Relaxed structures from a DFT study of one Na atom on free-standing graphene with a single C vacancy, at 2% biaxial tension

They can include metastable forms and reference structures, such as a clean host or a free molecule. Learned potentials proposed many of the starting structures, and made any amorphous part.

A slab (C71Na, net moment 1 μB), relaxed in r2SCAN+rVV10:
72
Lattice="15.0231 0 0 -7.5115 13.0104 0 0 0 14" pbc="T T F"
C 7.51 0 6.023
C 5.013 1.444 6.033
C 7.51 1.445 6.025
C 10.008 1.444 6.027
C 3.752 2.167 6.039
C 6.259 2.168 6.028
C 8.761 2.168 6.025
C 11.268 2.168 6.033
C -1.26 3.642 6.029
C 1.257 3.642 6.032
C 3.756 3.62 6.031
C 6.259 3.615 6.026
C 8.762 3.615 6.023
C 11.264 3.62 6.025
C 5.006 4.338 6.026
C 7.51 4.337 6.023
C 10.014 4.338 6.021
C -2.511 4.352 6.022
C -0.001 4.354 6.025
C 2.508 4.352 6.026
C -2.506 5.79 6.016
C -0.001 5.795 6.017
C 2.504 5.79 6.019
C 5.006 5.783 6.021
C 7.51 5.782 6.021
C 10.015 5.783 6.018
C -3.757 6.506 6.015
C -1.253 6.511 6.014
C 1.25 6.511 6.016
C 3.754 6.506 6.018
C 6.258 6.505 6.02
C 8.763 6.505 6.019
C -3.751 7.946 6.015
C 3.748 7.946 6.016
C 6.254 7.946 6.022
C 8.767 7.946 6.021
C -1.251 7.952 6.013
C 1.248 7.952 6.014
C -4.999 8.662 6.02
C -2.5 8.671 6.015
C -0.001 8.674 6.014
C 2.497 8.671 6.014
C 4.996 8.661 6.019
C 7.51 8.676 6.028
C -4.988 10.099 6.029
C -2.494 10.113 6.019
C -0.001 10.117 6.016
C 2.492 10.113 6.016
C 4.985 10.099 6.026
C 7.51 10.108 6.048
C -3.743 10.834 6.027
C -1.248 10.839 6.019
C 1.246 10.839 6.017
C 3.74 10.834 6.023
C -3.729 12.279 6.035
C -1.245 12.285 6.023
C 1.243 12.285 6.02
C 3.727 12.279 6.029
C -2.49 13.008 6.03
C 2.487 13.008 6.024
C 2.512 1.451 6.057
C 12.508 1.451 6.051
C -0.001 1.557 6.092
C -1.251 2.196 6.054
C 1.249 2.196 6.058
C -6.236 10.83 6.054
C 6.234 10.83 6.051
C -6.164 12.232 6.094
C 6.162 12.232 6.09
C -4.986 12.995 6.059
C 4.984 12.995 6.053
Na -0.003 0.006 7.987
